Trigonal Sr3Pd7Al2 from first principles

The starting structure is a guess, made by putting other elements into another crystal's structure, and relaxing or resizing it with learned potentials.

r2SCAN: meta-GGA DFT (our DFT code), gave the structure
HSE06: hybrid DFT (our DFT code), at the r2SCAN geometry
PBEsol: plane-wave DFT (our DFT code), relaxed for itself
PET-OMat-S: machine-learned potential, relaxed for itself

Computing times, on virtual CPUs of a shared AMD EPYC server
Method | k-points | One run
r2SCAN (our DFT code) | 6×6×6 | 2.5 min on 1 CPU
r2SCAN (VASP) | 6×6×6 | not given
PBEsol (our DFT code) | 6×6×6 | 96 s on 1 CPU
MS-PBEl (VASP) | 6×6×6 | not given
r2SCAN+SOC (our DFT code) | 6×6×6 | 71 s on 2 CPUs
HSE06 (our DFT code) | 6×6×6 | 62 s on 12 CPUs
PET-OMat-S | n/a | under 1 s on 1 CPU
One run is the wall time to compute the 12-atom cell from scratch, at fixed geometry with those k-points, plus any analysis of its bands, orbitals and charges, which differs between methods.

HSE06 tends to make a metal's bands too wide and its moments too large, so a GGA is often nearer to measurement. The density of states is a broadened average over interpolated bands, and can be 20% or more from the value at the Fermi level itself.

data_Sr3Pd7Al2
_symmetry_space_group_name_H-M 'R-3m'
_symmetry_Int_Tables_number 166
_cell_length_a 5.676
_cell_length_b 5.676
_cell_length_c 25.16
_cell_angle_alpha 90
_cell_angle_beta 90
_cell_angle_gamma 120
loop_
_atom_site_label
_atom_site_fract_x
_atom_site_fract_y
_atom_site_fract_z
Al1 0 0 0.3323
Sr1 0 0 0
Sr2 0 0 0.1407
Pd1 0 0 0.5
Pd2 0.0027 0.5014 0.0754

Property | r2SCAN | HSE06 | PBEsol | PET-OMat-S
Formation energy (eV/atom) | −0.781 | n/a | −0.748 | −0.762
Volume per atom (Å³) | 19.50 | n/a | 18.97 | 19.99
Bulk modulus (GPa) | n/a | n/a | 96 | 79
Density of states within 0.4 eV of E_F (states/eV per atom) | 0.37 | 0.31 | 0.38 | n/a
Shear modulus (GPa) | n/a | n/a | 42 | 32
Debye temperature from elasticity (K) | n/a | n/a | 289 | 257
Highest phonon at Γ (cm⁻¹) | n/a | n/a | 372 | 353

It has no band gap in r2SCAN. It has none in HSE06 either.

At 0 K, PBEsol finds no imaginary vibration at the zone centre.